Relaxed structures from a DFT study of the aqueous cleavage of the Ga-N bond of Ga(OH)2(H2O)-NHGa(OH)2(H2O) (a cluster model of GaN) by HF2⁻; 3 further explicit waters

They can include metastable forms and fragments. Learned potentials proposed many of the starting structures.

The reactants' complex (2 F, 2 Ga, 16 H, 1 N and 9 O atoms, charge -1, singlet), relaxed in B3LYP-D4 in a continuum of water:
30
pbc="F F F"
O 1.086 -2.322 1.889
Ga -0.196 -1.165 1.227
O -1.934 -1.687 1.37
O 0.059 0.477 2.215
N 0.382 -0.782 -0.612
Ga -0.144 0.931 -1.405
O 1.216 2.099 -0.984
O -1.794 1.45 -0.601
O -0.639 0.751 -3.175
F -1.597 2.211 1.736
F -3.36 -0.42 -0.523
O -2.454 -1.383 -2.849
O 2.346 1.434 1.394
O 3.432 -1.106 1.237
H 0.981 -2.506 2.834
H -2.492 -1.242 0.687
H 0.955 0.89 1.979
H -0.657 1.217 2.047
H 0.036 -1.534 -1.218
H 1.012 3.024 -1.186
H -1.72 1.81 0.364
H 1.406 -0.85 -0.637
H 0.115 0.535 -3.744
H -2.494 0.671 -0.575
H -1.816 -0.672 -3.081
H -2.83 -1.079 -1.987
H 2.016 1.719 0.503
H 2.812 0.576 1.247
H 3.659 -1.434 0.354
H 2.616 -1.611 1.496

The products' complex (2 F, 2 Ga, 16 H, 1 N and 9 O atoms, charge -1, singlet), relaxed in B3LYP-D4 in a continuum of water:
30
pbc="F F F"
O 2.691 -0.55 2.692
Ga 1.186 0.004 1.778
O 0.012 0.823 2.962
O 1.525 1.211 0.395
N 0.294 -1.526 0.905
Ga 0.049 -0.865 -2.769
O 1.442 0.707 -2.189
O 1.147 -2.006 -1.758
O -1.339 0.138 -2.045
F 0.625 -0.447 -4.481
F -1.102 -2.254 -3.37
O -0.805 2.448 -0.419
O -2.284 1.418 1.743
O -2.482 -0.899 0.177
H 3.297 -1.043 2.118
H -0.093 0.318 3.782
H 2.223 1.844 0.62
H 1.524 0.853 -1.2
H 0.69 -1.732 -0.042
H 2.337 0.503 -2.501
H 0.862 -2.919 -1.912
H -2.555 -0.104 0.748
H -1.061 0.97 -1.611
H 0.385 -2.373 1.473
H -1.427 2.205 0.3
H 0.058 2.094 -0.1
H -1.473 1.208 2.289
H -2.899 1.879 2.332
H -2.108 -0.551 -0.678
H -0.72 -1.354 0.761

An intermediate (2 F, 2 Ga, 16 H, 1 N and 9 O atoms, charge -1, singlet), relaxed in B3LYP-D4 in a continuum of water:
30
pbc="F F F"
O 0.6 -1.299 -2.534
Ga -0.619 -0.295 -1.525
O -0.018 1.453 -1.487
O -2.436 -0.344 -1.885
N -0.484 -1.168 0.242
Ga 1.172 -0.846 1.236
O 2.509 0.408 0.935
O -3.212 1.052 0.499
O 2.086 -1.969 -0.399
F 1.631 -2.194 2.391
F 0.255 0.248 2.548
O -0.756 2.315 0.966
O 2.796 1.322 -1.558
O -2.449 -0.243 2.931
H 0.198 -2.086 -2.931
H 0.959 1.476 -1.589
H -2.671 0.173 -2.67
H -0.409 2.046 0.073
H -0.577 -2.177 0.085
H 2.394 1.166 1.527
H -2.387 1.577 0.633
H 1.639 -1.78 -1.277
H 3.023 -1.752 -0.522
H -1.285 -0.903 0.818
H -0.375 1.657 1.583
H -3.049 0.556 -0.334
H 2.739 0.952 -0.633
H 3.017 0.563 -2.117
H -1.487 -0.062 2.884
H -2.808 0.155 2.108

An intermediate (2 F, 2 Ga, 16 H, 1 N and 9 O atoms, charge -1, singlet), relaxed in B3LYP-D4 in a continuum of water:
30
pbc="F F F"
O -2.3 -1.918 0.728
Ga -1.53 -0.379 0.116
O -1.036 0.759 1.579
O -2.636 0.749 -0.85
N 0.149 -0.698 -0.877
Ga 1.607 0.554 -0.486
O 2.817 -0.322 0.59
O 1.485 -1.942 2.356
O 0.906 2.083 0.284
F -0.261 -0.348 3.528
F 2.393 0.971 -2.103
O -0.057 -3.607 0.894
O -1.128 2.868 -1.512
O 0.317 1.903 -3.693
H -1.6 -2.6 0.831
H -0.313 1.376 1.267
H -3.009 0.321 -1.635
H -0.098 -4.452 1.365
H -0.061 -0.664 -1.88
H 3.451 0.279 1.008
H 1.99 -1.35 1.746
H -0.679 0.249 2.492
H 0.283 2.519 -0.337
H 0.464 -1.656 -0.689
H 0.536 -3.027 1.447
H 0.849 -1.347 2.829
H -1.763 2.133 -1.284
H -1.647 3.685 -1.515
H -0.233 2.293 -2.978
H 1.104 1.568 -3.22
